Relaxed structures from a DFT study of an N vacancy near the interface of Si4O5N2 on Si(001)

They can include metastable forms and reference structures, such as a clean host or a free molecule. Learned potentials proposed many of the starting structures, and made any amorphous part.

A periodic cell (H6N21O54Si154, charge +3), relaxed in r2SCAN:
235
Lattice="11.5491 0 0 0 11.5491 0 -0.5436 -0.5228 28.8671" pbc="T T T"
O 10.922 7.335 0.149
O 0.405 11.355 0.328
O 3.311 11.334 0.358
Si 9.304 3.851 0.514
Si 10.307 11.429 0.488
O 5.147 6.031 0.591
Si 4.585 7.551 0.632
Si 4.959 11.281 0.611
Si 2.177 3.568 0.659
Si 5.171 3.281 0.812
Si 9.481 7.467 0.992
Si 2.284 7.589 1.002
Si 1.851 11.358 1.133
Si 9.565 1.805 1.803
O 5.591 8.095 1.799
Si 5.48 5.242 2.026
Si 1.805 5.537 2.046
Si 9.552 9.589 1.97
Si 5.498 1.474 2.154
Si 9.415 5.519 2.199
Si 1.835 1.841 2.262
Si 5.552 9.667 2.292
Si 1.819 9.406 2.389
Si 7.6 1.722 3.263
Si 11.348 1.86 3.413
Si 7.419 5.589 3.388
Si 11.413 5.553 3.427
Si 7.627 9.656 3.401
Si 3.665 5.547 3.505
Si 11.336 9.465 3.513
Si 3.705 1.717 3.635
Si 3.691 9.554 3.734
Si 7.509 3.652 4.733
Si 7.514 7.597 4.692
Si 7.596 -0.066 4.827
Si 11.368 7.496 4.814
Si 11.369 11.445 4.797
Si 3.707 3.681 4.929
Si 11.382 3.704 4.87
Si 3.714 7.498 4.881
Si 3.656 11.428 5.061
Si 9.414 7.526 6.129
Si 9.482 -0.111 6.202
Si 1.753 3.673 6.238
Si 5.659 3.662 6.214
Si 9.421 3.693 6.165
Si 1.745 7.527 6.183
Si 5.66 7.544 6.176
Si 5.673 11.419 6.226
Si 1.674 11.428 6.256
Si 5.652 5.618 7.548
Si 9.428 5.622 7.536
Si 1.725 9.464 7.538
Si 5.632 9.469 7.548
Si 9.455 9.467 7.507
Si 1.738 1.772 7.617
Si 5.636 1.761 7.596
Si 9.466 1.788 7.574
Si 1.752 5.619 7.577
Si 3.692 1.74 8.921
Si 7.549 1.744 8.942
Si 3.708 5.625 8.909
Si 7.541 5.621 8.943
Si 11.358 5.623 8.92
Si 3.665 9.48 8.868
Si 7.55 9.473 8.906
Si 11.364 9.472 8.899
Si 11.373 1.766 8.956
Si 3.694 3.67 10.249
Si -0.163 -0.174 10.304
Si 3.674 -0.183 10.278
Si 7.536 -0.176 10.311
Si -0.165 3.685 10.285
Si 7.53 3.67 10.267
Si -0.164 7.572 10.265
Si 3.668 7.581 10.251
Si 7.539 7.567 10.275
Si 9.445 3.626 11.611
Si 1.783 3.651 11.622
Si 5.606 3.662 11.621
Si 5.591 7.643 11.608
Si 9.471 7.592 11.626
Si 1.773 -0.187 11.677
Si 5.581 -0.185 11.656
Si 9.465 -0.172 11.674
Si 1.753 7.546 11.651
Si 9.497 5.596 12.835
Si 5.554 5.67 12.832
Si 1.757 1.746 13.033
Si 5.568 1.732 13.008
Si 9.438 1.739 13.048
Si 1.766 5.572 12.954
Si 1.806 9.447 13.072
Si 5.624 9.504 13.11
Si 9.455 9.48 13.07
Si 7.532 5.747 14.04
Si -0.2 5.416 14.255
Si 3.715 5.636 14.295
Si -0.171 1.701 14.41
Si 7.472 1.7 14.393
Si 3.673 1.773 14.427
Si -0.148 9.42 14.403
Si 3.711 9.444 14.519
Si 7.564 9.603 14.519
Si 7.322 3.839 15.291
Si -0.104 7.356 15.525
Si 7.572 7.521 15.584
Si 3.635 3.76 15.727
Si -0.188 -0.216 15.789
Si 3.689 -0.13 15.827
Si -0.276 3.572 15.832
Si 3.79 7.452 15.844
Si 7.583 -0.046 16.072
Si 9.043 3.813 16.778
Si 5.62 4.44 16.81
Si 1.747 6.72 16.796
Si 9.526 7.025 16.788
Si 1.722 4.28 17.03
Si 5.836 6.798 16.966
Si 1.71 0.122 17.084
H 1.721 1.625 17.138
Si 5.512 -0.085 17.331
Si 9.668 -0.012 17.442
N 9.308 5.378 17.438
O 8.243 2.731 17.798
O 5.181 10.06 18.215
O 1.544 7.436 18.32
O 9.566 10.196 18.346
O 5.982 3.916 18.351
N 9.859 7.574 18.416
O 10.174 1.132 18.534
N 5.597 1.284 18.465
O 6.361 7.058 18.512
Si 6.841 2.566 18.632
O 2.001 3.833 18.6
Si 9.726 5.957 18.975
Si 9.585 8.947 19.365
Si 1.71 0.007 19.474
O 11.14 5.356 19.515
Si 4.371 9.955 19.637
N 3.458 -0.136 19.72
Si 4.49 1.283 19.834
Si 2.08 7.674 19.753
N 0.963 1.592 19.906
Si 7.241 7.133 19.887
O 3.261 8.7 19.868
Si 10.786 1.397 20.035
Si 1.914 3.035 20.026
O 7.318 2.335 20.147
N 8.497 5.915 20.137
N 8.012 8.703 20.059
O 10.878 9.12 20.442
N 3.468 2.521 20.566
O 7.544 -0.27 20.785
O 5.482 9.638 20.756
O 10.563 0.06 20.937
O 10.044 2.562 20.887
Si 0.36 5.464 20.937
O 1.494 6.745 20.88
H 6.221 6.986 20.925
Si 0.153 10.452 21.006
O 1.259 4.121 21.094
Si 7.095 9.754 21.058
Si 6.994 1.186 21.269
N 5.312 1.11 21.385
Si 8.951 5.624 21.765
H 2.801 0.622 22.134
Si 3.844 1.648 22.108
N 10.688 5.795 22.077
Si 9.178 2.687 22.287
O 8.511 4.157 22.264
O 7.946 1.643 22.489
O 0.801 10.431 22.504
O 8.091 6.721 22.571
O 7.334 9.293 22.602
Si 7.224 7.846 23.332
O 5.638 7.457 23.363
O 10.145 2.492 23.554
O 3.953 2.098 23.669
H 1.093 4.586 23.836
Si 10.927 6.143 23.757
O 10.783 7.738 24.044
Si 1.073 10.912 24.076
N 0.843 5.447 24.309
O 3.231 8.118 24.309
O 2.556 -0.045 24.391
H 7.055 4.391 24.366
O 0.051 0.549 24.459
O 9.614 5.531 24.494
Si 4.704 7.542 24.684
Si 3.601 1.079 24.933
Si 10.527 1.674 24.894
N 7.822 7.774 24.936
N 0.875 9.5 25.026
N 7.084 4.975 25.19
Si 8.355 6.107 25.34
Si 10.904 8.773 25.299
O 4.944 0.329 25.431
O 4.584 6.066 25.386
O 9.789 9.932 25.403
Si 2.186 8.526 25.5
O 9.268 0.943 25.607
N 5.368 8.66 25.816
O -0.427 2.767 25.926
Si 1.334 5.568 25.962
Si 7.051 8.865 26.047
N 7.286 10.586 26.032
O 3.023 1.971 26.153
Si 5.71 5.18 26.181
O 1.788 7.102 26.175
Si 8.922 11.037 26.226
O 2.46 4.496 26.419
O 2.929 9.406 26.63
Si 5.953 -0.043 26.658
O 10.885 7.934 26.683
N 5.079 3.702 26.809
Si 3.39 3.311 27.016
N -0.016 5.267 27.004
N 8.852 6.19 26.961
Si 4.426 9.139 27.151
O 6.517 1.329 27.324
Si -0.404 3.613 27.301
O 6.272 6.069 27.434
Si 10.451 6.541 27.408
O 7.431 8.417 27.571
O 9.255 11.015 27.824
Si 6.063 2.778 27.928
N 5.085 10.573 27.873
Si 7.608 6.831 27.958
O 0.665 2.859 28.246
O 9.804 3.523 28.171
O 4.342 7.93 28.211
O 7.37 3.503 28.546
H 1.215 7.304 28.515
N 3.163 2.994 28.739

A periodic cell (H6N21O54Si154, charge +3), relaxed in r2SCAN:
235
Lattice="11.5491 0 0 0 11.5491 0 -0.5436 -0.5228 28.8671" pbc="T T T"
O 10.908 7.301 0.151
O 3.288 11.336 0.349
O 0.382 11.364 0.332
Si 9.285 3.835 0.514
Si 10.284 11.415 0.515
O 5.121 6.023 0.593
Si 4.567 7.545 0.633
Si 4.936 11.267 0.598
Si 2.173 3.571 0.69
Si 5.155 3.269 0.816
Si 9.463 7.458 0.984
Si 2.268 7.598 1.01
Si 1.832 11.367 1.133
Si 9.554 1.803 1.816
O 5.575 8.093 1.796
Si 5.462 5.237 2.027
Si 9.539 9.578 1.981
Si 1.797 5.548 2.06
Si 5.483 1.461 2.152
Si 9.394 5.514 2.196
Si 1.827 1.841 2.28
Si 5.535 9.667 2.285
Si 1.806 9.418 2.394
Si 7.583 1.735 3.266
Si 11.336 1.875 3.423
Si 7.401 5.603 3.388
Si 11.395 5.57 3.426
Si 7.608 9.668 3.402
Si 3.656 5.564 3.515
Si 11.325 9.481 3.522
Si 3.699 1.726 3.645
Si 3.68 9.572 3.737
Si 7.494 3.67 4.736
Si 7.499 7.613 4.694
Si 11.356 -0.086 4.807
Si 7.582 -0.05 4.831
Si 11.357 7.512 4.817
Si 3.697 3.697 4.934
Si 11.369 3.725 4.874
Si 3.705 7.517 4.886
Si 3.648 11.442 5.072
Si 9.401 7.561 6.13
Si 5.663 -0.097 6.237
Si 9.467 -0.077 6.209
Si 1.741 3.706 6.241
Si 5.647 3.695 6.218
Si 9.408 3.726 6.166
Si 1.734 7.56 6.186
Si 5.649 7.579 6.182
Si 1.663 -0.088 6.265
Si 9.42 5.659 7.534
Si 1.716 9.496 7.544
Si 9.445 9.502 7.512
Si 1.725 1.81 7.623
Si 5.626 1.799 7.604
Si 9.453 1.827 7.58
Si 1.743 5.654 7.578
Si 5.642 5.652 7.55
Si 5.625 9.503 7.558
Si 3.68 1.795 8.928
Si 3.697 5.673 8.911
Si 7.534 5.674 8.938
Si 11.35 5.673 8.921
Si 3.656 9.528 8.875
Si 7.543 9.526 8.916
Si 11.353 9.52 8.905
Si 7.537 1.804 8.951
Si 11.361 1.819 8.963
Si -0.172 -0.122 10.308
Si 3.663 -0.128 10.281
Si 7.529 -0.116 10.316
Si -0.175 3.742 10.292
Si 3.679 3.727 10.26
Si 7.523 3.737 10.273
Si -0.17 7.621 10.271
Si 3.664 7.628 10.254
Si 7.537 7.615 10.276
Si 1.767 3.72 11.637
Si 9.437 3.706 11.621
Si 5.597 3.755 11.623
Si 9.464 7.646 11.631
Si 5.591 7.702 11.605
Si 1.763 -0.122 11.682
Si 5.57 -0.111 11.657
Si 9.457 -0.103 11.679
Si 1.75 7.603 11.655
Si 9.496 5.666 12.867
Si 5.543 5.754 12.864
Si 1.742 1.813 13.044
Si 5.564 1.825 12.989
Si 9.437 1.818 13.048
Si 1.758 5.643 12.975
Si 1.811 9.51 13.067
Si 9.441 9.543 13.061
Si 5.622 9.567 13.093
Si 7.525 5.823 14.069
Si -0.197 5.508 14.296
Si 3.694 5.75 14.328
Si -0.188 1.8 14.434
Si 7.465 1.784 14.375
Si 3.677 1.895 14.408
Si -0.156 9.472 14.373
Si 3.723 9.508 14.51
Si 7.55 9.662 14.512
Si 7.337 3.902 15.309
Si -0.122 7.455 15.559
Si 7.53 7.6 15.615
Si 3.63 3.873 15.745
Si -0.219 -0.174 15.751
Si 3.767 -0.033 15.757
Si -0.235 3.677 15.886
Si 3.728 7.557 15.901
Si 7.567 0.033 16.036
Si 9.073 3.897 16.784
Si 5.635 4.482 16.829
Si 9.493 7.133 16.806
Si 1.753 0.286 16.873
H 1.738 1.794 16.855
Si 5.769 6.842 16.962
Si 1.673 6.994 16.98
Si 1.761 4.533 17.079
Si 5.528 0.002 17.341
Si 9.625 -0.018 17.395
N 9.3 5.475 17.426
O 8.319 2.802 17.834
O 5.18 10.175 18.235
O 9.355 10.238 18.329
O 6.049 3.974 18.373
O 1.347 7.802 18.392
O 10.216 1.068 18.526
N 5.62 1.375 18.466
O 6.249 7.013 18.523
N 9.8 7.667 18.456
O 2.187 4.131 18.628
Si 6.906 2.619 18.651
Si 9.697 6.034 18.976
Si 1.83 0.387 19.177
Si 9.337 9.01 19.377
O 11.095 5.402 19.52
Si 4.302 10.032 19.62
N 3.429 0.015 19.679
N 1.09 1.901 19.667
Si 4.523 1.405 19.837
O 3.243 8.811 19.76
Si 11.074 1.266 19.874
Si 7.119 7.089 19.891
Si 1.734 8.201 19.914
O 0.406 -0.318 20.004
Si 2.031 3.3 20.012
N 7.777 8.698 20.002
O 7.398 2.279 20.149
N 8.453 5.948 20.12
N 3.532 2.668 20.588
O 10.346 9.343 20.663
O 1.464 6.854 20.807
O 5.359 9.779 20.816
O 7.539 -0.312 20.888
Si 0.387 5.62 20.906
H 6.127 6.893 20.949
Si 0.324 9.817 20.982
O 10.212 1.778 21.114
O 1.272 4.255 21.11
Si 6.968 9.733 21.088
Si 6.997 1.17 21.294
N 5.311 1.17 21.385
Si 8.985 5.564 21.706
O 8.826 3.974 21.942
H 2.751 0.749 22.083
Si 3.843 1.727 22.108
N 10.686 5.885 22.055
Si 9.275 2.475 22.301
O 7.913 1.626 22.547
O 0.706 10.389 22.464
O 7.995 6.49 22.599
O 7.268 9.149 22.579
Si 7.171 7.699 23.305
O 5.582 7.339 23.358
O 3.948 2.096 23.689
O 10.123 2.46 23.651
H 1.233 4.734 23.721
Si 10.899 6.127 23.747
Si 1.043 10.854 24.047
O 10.711 7.711 24.079
O 2.525 -0.069 24.324
N 0.816 5.444 24.309
O 3.199 8.056 24.306
H 7.042 4.277 24.426
O 0.015 0.476 24.455
O 9.598 5.46 24.47
Si 4.67 7.477 24.685
Si 3.572 1.04 24.918
N 7.784 7.697 24.905
Si 10.533 1.613 24.96
N 0.858 9.448 25.005
N 7.07 4.91 25.212
Si 8.345 6.045 25.327
Si 10.883 8.741 25.323
O 4.91 0.275 25.409
O 4.56 6.015 25.414
O 9.767 9.891 25.445
Si 2.167 8.476 25.502
O 9.267 0.899 25.671
N 5.343 8.619 25.792
O -0.39 2.689 25.981
Si 1.319 5.531 25.958
Si 7.028 8.818 26.004
N 7.26 10.546 26.011
O 3.001 1.913 26.158
Si 5.695 5.133 26.199
O 1.79 7.059 26.204
Si 8.889 10.99 26.263
O 2.434 4.44 26.399
Si 5.925 -0.083 26.638
O 2.911 9.378 26.613
O 10.898 7.909 26.709
N 5.055 3.657 26.811
N 8.849 6.165 26.945
Si 3.365 3.265 27.014
N -0.031 5.233 26.997
Si 4.409 9.107 27.135
O 6.487 1.29 27.306
Si -0.412 3.584 27.324
O 6.267 6.027 27.444
Si 10.444 6.51 27.411
O 7.417 8.384 27.531
Si 6.042 2.734 27.928
Si 7.602 6.807 27.94
N 5.061 10.542 27.858
O 9.193 10.962 27.863
O 9.776 3.512 28.162
O 4.329 7.902 28.198
O 0.634 2.852 28.305
O 7.351 3.457 28.543
H 1.192 7.311 28.526
N 3.145 2.974 28.742

A periodic cell (H6N21O54Si154, charge +1), relaxed in r2SCAN:
235
Lattice="11.5491 0 0 0 11.5491 0 -0.5436 -0.5228 28.8671" pbc="T T T"
O 10.903 7.344 0.158
O 0.377 11.348 0.294
O 3.281 11.311 0.303
Si 10.284 11.399 0.511
Si 9.284 3.848 0.58
O 5.126 6.026 0.573
Si 4.551 7.54 0.625
Si 4.924 11.25 0.604
Si 2.202 3.562 0.667
Si 5.201 3.289 0.825
Si 9.458 7.458 1.004
Si 2.258 7.588 1.013
Si 1.829 11.348 1.112
Si 9.551 1.785 1.805
O 5.572 8.087 1.773
Si 5.46 5.25 2.024
Si 1.783 5.528 2.025
Si 9.536 9.579 1.977
Si 5.476 1.453 2.12
Si 1.83 1.822 2.228
Si 9.358 5.524 2.23
Si 5.526 9.664 2.262
Si 1.802 9.422 2.374
Si 7.572 1.718 3.254
Si 11.344 1.854 3.405
Si 7.371 5.616 3.415
Si 11.389 5.556 3.423
Si 7.596 9.655 3.391
Si 3.642 5.562 3.5
Si 11.328 9.451 3.518
Si 3.691 1.718 3.622
Si 3.683 9.558 3.721
Si 7.484 3.651 4.722
Si 7.483 7.614 4.705
Si 7.572 -0.063 4.816
Si 11.345 7.493 4.81
Si 11.355 11.446 4.78
Si 3.692 3.683 4.904
Si 11.367 3.698 4.852
Si 3.691 7.512 4.868
Si 3.637 11.439 5.04
Si 9.396 7.532 6.133
Si 9.468 -0.107 6.189
Si 1.738 3.68 6.225
Si 5.634 3.671 6.207
Si 9.402 3.698 6.153
Si 1.727 7.531 6.179
Si 5.629 7.557 6.183
Si 1.663 11.431 6.245
Si 5.648 11.426 6.218
Si 5.64 5.624 7.544
Si 9.409 5.626 7.532
Si 1.702 9.472 7.529
Si 5.609 9.482 7.549
Si 9.436 9.477 7.506
Si 1.718 1.779 7.603
Si 5.617 1.768 7.587
Si 9.445 1.793 7.564
Si 1.737 5.625 7.567
Si 3.673 1.755 8.915
Si 7.528 1.761 8.938
Si 11.358 1.78 8.949
Si 3.689 5.632 8.905
Si 7.525 5.627 8.941
Si 11.347 5.63 8.915
Si 3.641 9.494 8.865
Si 7.531 9.488 8.906
Si 11.351 9.483 8.898
Si 3.656 7.593 10.246
Si -0.179 -0.161 10.303
Si 3.654 -0.168 10.274
Si 7.517 -0.159 10.313
Si -0.18 3.697 10.286
Si 3.678 3.681 10.252
Si 7.514 3.683 10.272
Si -0.178 7.583 10.265
Si 7.526 7.578 10.272
Si 9.433 3.649 11.611
Si 1.767 3.662 11.627
Si 5.588 3.692 11.623
Si 1.745 7.556 11.647
Si 9.458 7.601 11.619
Si 5.579 7.653 11.602
Si 1.76 -0.171 11.677
Si 5.558 -0.16 11.654
Si 9.451 -0.154 11.673
Si 9.477 5.615 12.844
Si 5.539 5.697 12.855
Si 1.745 1.757 13.047
Si 5.549 1.763 13.004
Si 9.437 1.763 13.044
Si 1.757 5.586 12.961
Si 1.803 9.461 13.068
Si 5.614 9.518 13.096
Si 9.441 9.491 13.059
Si 7.518 5.776 14.055
Si -0.212 5.442 14.247
Si 3.693 5.668 14.315
Si -0.184 1.722 14.424
Si 7.466 1.739 14.359
Si 3.666 1.82 14.435
Si -0.158 9.415 14.378
Si 3.715 9.447 14.513
Si 7.551 9.617 14.503
Si 7.335 3.856 15.298
Si -0.127 7.371 15.526
Si 7.53 7.552 15.605
Si -0.217 -0.235 15.778
Si 3.751 -0.111 15.798
Si -0.259 3.616 15.833
Si 3.62 3.807 15.764
Si 3.737 7.473 15.878
Si 7.597 -0.001 16.014
Si 9.08 3.85 16.754
Si 5.639 4.428 16.823
Si 9.494 7.081 16.779
Si 1.681 6.896 16.925
Si 1.738 0.131 16.963
Si 5.78 6.785 16.957
H 1.728 1.626 17.105
Si 1.702 4.376 17.068
Si 5.585 -0.053 17.308
Si 9.63 -0.052 17.423
N 9.295 5.425 17.416
O 8.352 2.74 17.809
O 1.368 7.898 18.239
O 5.354 10.092 18.213
O 9.312 10.171 18.305
N 5.672 1.323 18.443
O 6.077 3.927 18.369
N 9.801 7.622 18.434
O 6.262 6.97 18.524
O 10.234 0.953 18.615
Si 6.942 2.574 18.627
O 1.969 3.702 18.558
Si 9.7 5.992 18.952
Si 1.91 0.014 19.277
Si 9.333 8.952 19.355
O 11.129 5.415 19.473
N 3.573 -0.113 19.625
Si 4.452 9.936 19.569
Si 1.826 8.304 19.707
O 3.394 8.69 19.655
Si 4.564 1.325 19.8
N 1.085 1.449 19.948
Si 7.127 7.03 19.895
Si 1.936 3.04 20.034
N 7.798 8.633 20.028
Si 10.939 1.043 20.093
O 7.439 2.266 20.131
N 8.477 5.9 20.119
O 1.221 9.972 20.068
N 3.498 2.522 20.569
O 10.345 9.294 20.648
O 1.337 7.091 20.699
Si 0.421 5.666 20.841
O 5.431 9.711 20.828
O 7.608 -0.333 20.86
H 6.137 6.81 20.949
O 1.316 4.271 20.991
O 10.17 2.081 21.07
Si 7.036 9.712 21.098
Si -0.164 10.474 21.063
N 5.371 1.135 21.346
Si 7.05 1.152 21.266
Si 9.006 5.593 21.722
N 10.733 5.861 22.034
H 2.907 0.525 22.079
Si 3.888 1.611 22.081
O 8.703 4.058 22.11
Si 9.24 2.561 22.332
O 7.93 1.618 22.538
O 8.065 6.605 22.566
O 7.335 9.211 22.613
O 0.464 10.619 22.559
O 5.625 7.393 23.346
Si 7.216 7.754 23.324
O 3.95 2.065 23.639
O 10.113 2.458 23.664
Si 10.933 6.139 23.733
H 1.169 4.646 23.782
O 10.752 7.724 24.061
Si 0.97 10.96 24.131
O 2.479 -0.015 24.33
N 0.842 5.447 24.308
O 3.22 8.079 24.272
H 7.083 4.31 24.39
O 9.617 5.496 24.45
O 0.02 0.58 24.688
Si 4.689 7.494 24.667
Si 3.565 1.063 24.913
N 7.811 7.719 24.923
Si 10.45 1.685 25.037
N 0.853 9.488 24.985
N 7.098 4.932 25.185
Si 8.372 6.063 25.332
Si 10.881 8.767 25.307
O 4.886 0.27 25.402
O 4.588 6.017 25.364
O 9.769 9.931 25.402
Si 2.178 8.52 25.457
O 9.178 0.927 25.68
N 5.346 8.612 25.796
O 10.968 2.819 26.038
Si 1.341 5.567 25.964
Si 7.026 8.818 26.025
N 7.244 10.542 26.005
O 3.007 1.975 26.122
Si 5.717 5.14 26.173
O 1.784 7.109 26.154
Si 8.868 10.995 26.26
O 2.471 4.494 26.404
Si 5.904 -0.088 26.639
O 2.925 9.416 26.565
O 10.881 7.952 26.699
N 5.085 3.668 26.793
N 8.872 6.171 26.947
Si 3.39 3.3 27.022
N 0.006 5.295 27.02
Si 4.401 9.107 27.134
O 6.462 1.287 27.288
Si -0.395 3.664 27.395
O 6.284 6.038 27.414
Si 10.457 6.553 27.426
O 7.425 8.382 27.544
O 9.192 10.943 27.847
Si 6.077 2.746 27.921
N 5.061 10.531 27.853
Si 7.615 6.801 27.95
O 0.731 2.857 28.208
O 4.285 7.885 28.168
O 7.452 3.425 28.436
O 9.912 3.668 28.392
H 1.207 7.306 28.518
N 3.191 2.986 28.733

A periodic cell (H6N21O54Si154, charge -1), relaxed in r2SCAN:
235
Lattice="11.5491 0 0 0 11.5491 0 -0.5436 -0.5228 28.8671" pbc="T T T"
O 10.918 7.387 0.135
O 3.289 11.331 0.302
O 0.386 11.367 0.297
Si 10.291 11.415 0.499
Si 2.204 3.59 0.645
Si 9.302 3.875 0.567
O 5.128 6.053 0.57
Si 4.56 7.569 0.613
Si 4.936 11.272 0.587
Si 5.204 3.314 0.817
Si 9.474 7.487 0.982
Si 2.266 7.614 1.002
Si 1.838 11.371 1.109
Si 9.559 1.806 1.793
O 5.576 8.111 1.77
Si 5.465 5.273 2.018
Si 1.79 5.552 2.014
Si 9.545 9.599 1.974
Si 5.48 1.476 2.11
Si 1.835 1.85 2.216
Si 9.373 5.554 2.215
Si 5.533 9.69 2.254
Si 1.81 9.444 2.371
Si 7.577 1.739 3.247
Si 11.349 1.872 3.398
Si 7.383 5.637 3.403
Si 11.396 5.578 3.418
Si 7.602 9.675 3.387
Si 3.646 5.583 3.495
Si 11.335 9.472 3.516
Si 3.695 1.739 3.615
Si 3.691 9.58 3.718
Si 7.488 3.672 4.717
Si 7.487 7.633 4.702
Si 11.358 -0.083 4.781
Si 7.574 -0.042 4.814
Si 11.37 3.717 4.847
Si 11.349 7.514 4.809
Si 3.694 3.702 4.901
Si 3.693 7.533 4.866
Si 3.639 -0.088 5.038
Si 9.399 7.55 6.131
Si 1.666 -0.1 6.248
Si 5.65 -0.104 6.22
Si 9.469 -0.089 6.19
Si 1.739 3.696 6.226
Si 5.637 3.689 6.206
Si 9.405 3.715 6.153
Si 1.729 7.55 6.181
Si 5.631 7.575 6.183
Si 5.639 5.642 7.546
Si 9.409 5.644 7.533
Si 1.701 9.488 7.534
Si 9.435 9.493 7.509
Si 1.718 1.796 7.609
Si 5.618 1.786 7.594
Si 9.444 1.81 7.57
Si 1.735 5.641 7.568
Si 5.609 9.498 7.553
Si 3.671 1.769 8.924
Si 3.686 5.647 8.907
Si 7.525 5.646 8.943
Si 11.345 5.643 8.92
Si 3.639 9.506 8.873
Si 7.529 9.502 8.913
Si 11.348 9.496 8.904
Si 7.528 1.777 8.951
Si 11.356 1.793 8.959
Si -0.185 -0.151 10.315
Si 3.648 -0.158 10.286
Si 7.514 -0.149 10.326
Si -0.185 3.711 10.296
Si 3.672 3.699 10.258
Si 7.513 3.707 10.28
Si -0.184 7.594 10.273
Si 3.65 7.602 10.256
Si 7.523 7.592 10.284
Si 1.761 3.674 11.64
Si 5.583 3.712 11.627
Si 9.428 3.666 11.627
Si 9.455 7.612 11.636
Si 5.572 7.662 11.614
Si 1.753 -0.165 11.692
Si 5.552 -0.155 11.668
Si 9.447 -0.147 11.691
Si 1.736 7.564 11.66
Si 9.481 5.63 12.87
Si 5.526 5.709 12.875
Si 5.539 1.782 12.997
Si 1.744 5.596 12.981
Si 1.734 1.767 13.057
Si 9.425 1.776 13.055
Si 1.789 9.462 13.088
Si 5.6 9.519 13.117
Si 9.44 9.496 13.085
Si 7.512 5.78 14.07
Si -0.213 5.457 14.293
Si 3.675 5.685 14.339
Si -0.197 1.725 14.434
Si 7.444 1.733 14.362
Si 3.664 1.817 14.432
Si -0.162 9.431 14.418
Si 3.697 9.452 14.54
Si 7.54 9.617 14.519
Si 7.325 3.851 15.301
Si -0.121 7.385 15.584
Si 7.526 7.548 15.626
Si -0.199 -0.206 15.8
Si 3.715 -0.098 15.804
Si 3.592 3.803 15.757
Si -0.269 3.606 15.862
Si 3.703 7.477 15.925
Si 7.57 -0.005 16.021
Si 9.054 3.82 16.782
Si 5.61 4.419 16.807
Si 9.486 7.055 16.813
H 1.721 1.728 16.929
Si 1.739 0.225 17.001
Si 5.766 6.778 16.967
Si 1.661 6.866 17.028
Si 1.699 4.376 17.104
Si 5.54 -0.105 17.321
Si 9.609 -0.081 17.418
N 9.283 5.393 17.431
O 8.294 2.716 17.812
O 9.203 10.039 18.071
O 5.274 10.034 18.192
O 6.018 3.891 18.34
N 5.638 1.267 18.448
O 1.356 7.673 18.43
O 6.275 6.924 18.524
N 9.807 7.575 18.452
Si 6.878 2.539 18.63
O 2.003 3.811 18.616
O 10.137 0.844 18.663
Si 9.71 5.951 18.979
Si 1.736 -0.034 19.348
Si 9.353 8.98 19.298
O 11.097 5.291 19.5
N 3.499 -0.186 19.624
Si 4.358 9.859 19.569
O 3.402 8.541 19.653
Si 4.498 1.221 19.797
N 1 1.519 19.831
Si 7.149 7.035 19.891
Si 1.894 7.934 19.948
Si 1.888 2.958 20.01
N 7.815 8.631 19.995
O 7.346 2.296 20.149
N 8.47 5.876 20.133
Si 10.906 0.969 20.173
N 3.473 2.471 20.537
O 10.329 9.508 20.462
O 1.674 6.477 20.689
O 7.562 -0.325 20.808
O 5.418 9.669 20.786
Si 0.44 5.419 20.865
O 1.121 8.943 20.898
Si 0.188 10.363 20.884
O 10.084 2.151 21.005
H 6.161 6.832 20.951
Si 7.021 9.712 21.04
O 1.172 3.975 21.101
Si 6.997 1.141 21.261
N 5.321 1.071 21.357
Si 9.005 5.565 21.729
N 10.741 5.8 22.03
H 2.836 0.551 22.11
Si 3.846 1.606 22.059
O 8.644 4.06 22.179
Si 9.204 2.546 22.302
O 7.886 1.607 22.53
O 0.561 10.788 22.509
O 8.101 6.612 22.587
O 7.327 9.221 22.573
O 5.647 7.391 23.345
Si 7.235 7.776 23.293
O 3.951 2.094 23.621
O 10.093 2.421 23.635
H 1.25 4.707 23.745
Si 10.951 6.139 23.705
O 10.759 7.726 24.035
Si 1.001 11.005 24.051
N 0.86 5.456 24.303
O 3.241 8.096 24.261
O 2.516 -0.003 24.371
H 7.098 4.355 24.373
O 9.653 5.512 24.477
O 0.068 0.597 24.736
Si 4.706 7.513 24.652
Si 3.583 1.098 24.893
N 7.822 7.749 24.907
N 0.867 9.516 24.934
Si 10.475 1.689 25.008
N 7.119 4.958 25.184
Si 8.392 6.097 25.311
Si 10.906 8.791 25.254
O 4.918 0.328 25.404
O 4.603 6.043 25.371
Si 2.181 8.555 25.421
O 9.776 9.941 25.384
O 9.209 0.946 25.699
N 5.36 8.637 25.784
Si 1.356 5.6 25.947
O 10.965 2.855 26.006
Si 7.04 8.845 26.005
N 7.26 10.569 26.002
O 3.033 2.011 26.117
O 1.799 7.142 26.14
Si 5.739 5.168 26.166
Si 8.893 11.009 26.242
O 2.49 4.537 26.416
O 2.93 9.435 26.55
Si 5.924 -0.057 26.629
O 10.899 7.983 26.664
N 5.104 3.698 26.795
N 8.881 6.207 26.936
Si 3.405 3.332 27.008
N 0.019 5.327 27.009
Si 4.406 9.134 27.11
O 6.484 1.307 27.31
Si -0.392 3.693 27.36
O 6.296 6.059 27.42
Si 10.472 6.593 27.395
O 7.428 8.412 27.532
N 5.068 10.557 27.841
O 9.204 10.938 27.84
Si 6.088 2.772 27.918
Si 7.628 6.834 27.932
O 0.732 2.888 28.19
O 4.298 7.922 28.165
O 7.455 3.456 28.448
O 9.92 3.69 28.372
H 1.219 7.337 28.507
N 3.198 3.014 28.724
